Relaxed structures from a DFT study of the etch step (*Si)2(*SiH)GeH + HCl(g) → (*Si)(*SiH)GeHCl + *SiH (HCl breaking the Ge-Si back bond; Ge in place of the reacting Si atom) on Si(100)-(2×1), with one H on each dimer atom

They can include metastable forms and reference structures, such as a clean host or a free molecule. Learned potentials proposed many of the starting structures, and made any amorphous part.

A slab (ClGeH25Si55), relaxed in r2SCAN+rVV10 with the first 32 atoms held:
82
Lattice="10.8715 0 0 0 10.8715 0 0 0 25" pbc="T T F"
H 0.806 0.806 6.005
H 6.239 0.804 6
H 1.912 1.912 6.005
H 7.35 1.914 6
H 3.524 3.524 6.005
H 8.957 3.522 6
H 4.63 4.63 6.005
H 10.068 4.632 6
H 0.804 6.239 6
H 6.242 6.242 6.005
H 7.348 7.348 6.005
H 1.914 7.35 6
H 3.522 8.957 6
H 8.959 8.959 6.005
H 4.632 10.068 6
H 10.066 10.066 6.005
Si 0 0 6.928
Si 5.436 0 6.928
Si 2.718 2.718 6.928
Si 8.154 2.718 6.928
Si 0 5.436 6.928
Si 5.436 5.436 6.928
Si 2.718 8.154 6.928
Si 8.154 8.154 6.928
Si 4.077 1.359 8.287
Si 9.513 1.359 8.287
Si 1.359 4.077 8.287
Si 6.795 4.077 8.287
Si 4.077 6.795 8.287
Si 9.513 6.795 8.287
Si 1.359 9.513 8.287
Si 6.795 9.513 8.287
Si 8.13 0.023 9.643
Si 5.456 2.697 9.645
Si 10.85 2.741 9.643
Si 8.179 5.412 9.642
Si 2.693 5.459 9.644
Si 0.024 8.128 9.644
Si 5.415 8.175 9.643
Si 2.741 10.85 9.642
Si 1.362 1.362 10.919
Si 4.071 4.077 10.921
Si 6.798 6.793 10.917
Si 9.512 9.51 10.916
Si 6.795 1.362 11.082
Si 9.517 4.079 11.083
Si 1.355 6.79 11.087
Si 4.077 9.512 11.078
Si 10.87 0.001 12.227
Si 2.711 2.723 12.245
Si 5.436 5.436 12.229
Si 8.156 8.152 12.236
Si 5.433 0.001 12.477
Si 8.157 2.722 12.48
Si -0.001 5.433 12.498
Si 2.718 8.151 12.478
Si 9.589 1.284 13.718
Si 4.002 1.432 13.724
Si 1.42 3.989 13.747
Si 6.722 4.155 13.719
Si 4.165 6.732 13.713
Si 9.428 6.864 13.739
Si 6.868 9.441 13.717
Si 1.289 9.592 13.714
Si 2.213 0.502 14.943
Si 4.961 3.198 14.945
Si 5.938 7.661 14.938
Si 10.353 8.682 14.917
Si 8.648 10.378 14.935
Si 0.501 2.193 14.954
Ge 3.239 4.93 14.987
Si 7.626 5.949 14.951
H 2.589 0.113 16.335
H 5.352 2.812 16.333
H 7.972 5.572 16.349
H 5.553 8.04 16.33
H 10.737 8.347 16.332
H 8.283 10.746 16.335
H 0.117 2.536 16.353
H 2.89 5.329 16.423
H 10.764 6.661 16.949
Cl 10.851 5.427 17.314

A slab (ClGeH25Si55), relaxed in r2SCAN+rVV10 with the first 32 atoms held:
82
Lattice="10.8715 0 0 0 10.8715 0 0 0 25" pbc="T T F"
H 0.806 0.806 6.005
H 6.239 0.804 6
H 1.912 1.912 6.005
H 7.35 1.914 6
H 3.524 3.524 6.005
H 8.957 3.522 6
H 4.63 4.63 6.005
H 10.068 4.632 6
H 0.804 6.239 6
H 6.242 6.242 6.005
H 7.348 7.348 6.005
H 1.914 7.35 6
H 3.522 8.957 6
H 8.959 8.959 6.005
H 4.632 10.068 6
H 10.066 10.066 6.005
Si 0 0 6.928
Si 5.436 0 6.928
Si 2.718 2.718 6.928
Si 8.154 2.718 6.928
Si 0 5.436 6.928
Si 5.436 5.436 6.928
Si 2.718 8.154 6.928
Si 8.154 8.154 6.928
Si 4.077 1.359 8.287
Si 9.513 1.359 8.287
Si 1.359 4.077 8.287
Si 6.795 4.077 8.287
Si 4.077 6.795 8.287
Si 9.513 6.795 8.287
Si 1.359 9.513 8.287
Si 6.795 9.513 8.287
Si 8.13 0.022 9.643
Si 5.457 2.697 9.645
Si 10.849 2.743 9.643
Si 8.178 5.413 9.642
Si 2.693 5.459 9.644
Si 0.023 8.128 9.644
Si 5.415 8.175 9.643
Si 2.741 10.85 9.641
Si 1.36 1.361 10.916
Si 4.072 4.078 10.921
Si 6.8 6.795 10.919
Si 9.511 9.509 10.916
Si 6.795 1.362 11.082
Si 9.516 4.081 11.084
Si 1.355 6.789 11.087
Si 4.077 9.512 11.078
Si 10.87 0 12.224
Si 2.714 2.72 12.24
Si 5.437 5.437 12.231
Si 8.16 8.149 12.241
Si 8.158 2.722 12.48
Si 10.865 5.438 12.5
Si 2.712 8.157 12.477
Si 5.436 10.87 12.477
Si 9.587 1.28 13.715
Si 4.001 1.426 13.721
Si 1.409 3.98 13.736
Si 6.726 4.158 13.722
Si 4.168 6.744 13.71
Si 6.874 9.443 13.719
Si 1.277 9.589 13.715
Si 9.436 6.874 13.752
Si 2.213 0.495 14.938
Si 4.967 3.188 14.943
Si 5.944 7.663 14.941
Si 8.657 10.373 14.937
Si 0.501 2.184 14.951
Ge 3.244 4.921 14.953
Si 7.633 5.95 14.955
Si 10.363 8.678 14.951
H 2.592 0.111 16.33
H 0.124 2.53 16.35
H 5.34 2.817 16.339
H 5.551 8.04 16.332
H 10.751 8.343 16.349
H 8.276 10.758 16.328
H 2.898 5.32 16.409
H 7.966 5.568 16.356
H 1.191 5.372 16.959
Cl 10.816 5.424 17.293

A slab (ClGeH25Si55), relaxed in r2SCAN+rVV10 with the first 32 atoms held:
82
Lattice="10.8715 0 0 0 10.8715 0 0 0 25" pbc="T T F"
H 0.806 0.806 6.005
H 6.239 0.804 6
H 1.912 1.912 6.005
H 7.35 1.914 6
H 3.524 3.524 6.005
H 8.957 3.522 6
H 4.63 4.63 6.005
H 10.068 4.632 6
H 0.804 6.239 6
H 6.242 6.242 6.005
H 7.348 7.348 6.005
H 1.914 7.35 6
H 3.522 8.957 6
H 8.959 8.959 6.005
H 4.632 10.068 6
H 10.066 10.066 6.005
Si 0 0 6.928
Si 5.436 0 6.928
Si 2.718 2.718 6.928
Si 8.154 2.718 6.928
Si 0 5.436 6.928
Si 5.436 5.436 6.928
Si 2.718 8.154 6.928
Si 8.154 8.154 6.928
Si 4.077 1.359 8.287
Si 9.513 1.359 8.287
Si 1.359 4.077 8.287
Si 6.795 4.077 8.287
Si 4.077 6.795 8.287
Si 9.513 6.795 8.287
Si 1.359 9.513 8.287
Si 6.795 9.513 8.287
Si 8.13 0.026 9.641
Si 5.457 2.704 9.644
Si 10.859 2.734 9.635
Si 8.146 5.426 9.63
Si 2.698 5.463 9.645
Si 0.037 8.129 9.641
Si 5.41 8.172 9.655
Si 2.748 10.832 9.655
Si 1.377 1.359 10.921
Si 4.087 4.096 10.928
Si 6.776 6.79 10.948
Si 9.528 9.518 10.899
Si 9.477 4.071 11.017
Si 6.786 1.362 11.078
Si 1.366 6.792 11.093
Si 4.073 9.483 11.121
Si 2.728 2.742 12.233
Si 8.163 8.174 12.212
Si 0.021 10.864 12.226
Si 5.429 5.422 12.301
Si 10.794 5.438 12.394
Si 5.423 0.019 12.487
Si 8.179 2.71 12.455
Si 2.72 8.11 12.564
Si 1.298 3.982 13.604
Si 9.615 1.286 13.703
Si 3.993 1.466 13.742
Si 6.791 4.142 13.731
Si 9.451 6.895 13.694
Si 6.921 9.499 13.689
Si 1.295 9.603 13.747
Si 4.231 6.732 13.855
H 2.153 4.932 14.348
Si 0.489 2.237 14.945
Si 7.697 5.971 14.938
Si 6.052 7.736 14.93
Si 10.373 8.669 14.944
Si 8.69 10.391 14.932
Si 2.201 0.541 14.964
Si 5.159 3.058 15.028
Ge 4.1 5.127 15.719
H 5.733 2.453 16.267
H 0.072 2.635 16.317
H 8.086 5.603 16.331
H 5.699 8.125 16.326
H 10.732 8.273 16.336
H 8.289 10.771 16.318
H 2.577 0.17 16.359
H 5.098 5.68 16.761
Cl 2.326 4.976 16.995
